Relaxed structures: Fm-3m Pd(111) on P21/c MoO2(010)

4 cells of Pd(111) on 1 of MoO2(010), with [1-10] along [100]; the film is strained by +2.3% and +0.1% in the plane and −0.9% along its normal. The learned potential PET-MAD placed the film on the substrate, for up to three pairs of terminations. DFT then relaxed up to 6 Å on each side of the interface, with the rest of the substrate held and the rest of the film rigid, and the same atoms of each slab alone.

The interface (Mo10O20Pd24), relaxed in r2SCAN+rVV10:
54
Lattice="5.5338 0 0 -2.6986 4.8711 0 0 0 38.4" pbc="T T F"
O 0.161 0.01 6.844
O -0.855 2.703 7.138
Mo 4.905 1.095 8.191
Mo -1.967 3.765 8.287
O 3.235 1.938 9.056
O 1.826 4.236 9.121
O 0.453 1.832 9.514
O -0.8 4.432 9.585
Mo 2.061 1.383 10.607
Mo 0.754 3.479 10.667
O 3.636 0.439 11.548
O 2.386 3.035 11.661
O 0.956 0.585 11.968
O -0.492 2.874 12.055
Mo 4.865 1.039 13.009
Mo -2.03 3.832 13.085
O 3.295 1.973 13.952
O 1.83 4.249 14.045
O 0.424 1.82 14.443
O -0.822 4.412 14.528
Mo 2.09 1.395 15.437
Mo 0.764 3.482 15.515
O 3.701 0.498 16.31
O 2.502 3.087 16.371
O 1.057 0.647 16.96
O -0.412 2.924 16.998
Mo 4.862 1.061 17.861
Mo -2.059 3.823 17.955
O 3.192 1.891 18.531
O 1.621 4.162 18.534
Pd 0.001 1.599 20.311
Pd -1.357 4.081 20.344
Pd 2.77 1.636 20.477
Pd 1.369 4.039 20.508
Pd -0.008 0.034 22.675
Pd 2.747 0.03 22.688
Pd 1.402 2.449 22.681
Pd -1.347 2.472 22.675
Pd 1.368 0.862 24.906
Pd 4.134 0.866 24.902
Pd 0.021 3.298 24.903
Pd 2.784 3.3 24.899
Pd -0.031 1.698 27.113
Pd 2.736 1.698 27.113
Pd -1.38 4.133 27.113
Pd 1.387 4.133 27.113
Pd 2.706 0.084 29.313
Pd 5.473 0.084 29.313
Pd 1.356 2.52 29.313
Pd 4.123 2.52 29.313
Pd 1.326 0.9 31.54
Pd 4.093 0.9 31.54
Pd -0.023 3.336 31.54
Pd 2.744 3.336 31.54

The strained slab of Fm-3m Pd(111) alone (Pd24), relaxed in r2SCAN+rVV10:
24
Lattice="5.5338 0 0 -2.6986 4.8711 0 0 0 25.6" pbc="T T F"
Pd 0.039 1.625 7.275
Pd 2.804 1.622 7.275
Pd -1.309 4.059 7.277
Pd 1.456 4.059 7.274
Pd -0.007 0.025 9.502
Pd 2.759 0.027 9.503
Pd -1.356 2.461 9.503
Pd 1.411 2.464 9.502
Pd 1.368 0.863 11.699
Pd 4.135 0.862 11.701
Pd 0.018 3.299 11.7
Pd 2.785 3.299 11.701
Pd -0.022 1.697 13.899
Pd 2.745 1.697 13.899
Pd -1.371 4.133 13.899
Pd 1.396 4.133 13.899
Pd 2.715 0.083 16.099
Pd 5.482 0.083 16.099
Pd 1.365 2.519 16.099
Pd 4.132 2.519 16.099
Pd 1.335 0.899 18.326
Pd 4.102 0.899 18.326
Pd -0.014 3.335 18.326
Pd 2.753 3.335 18.326
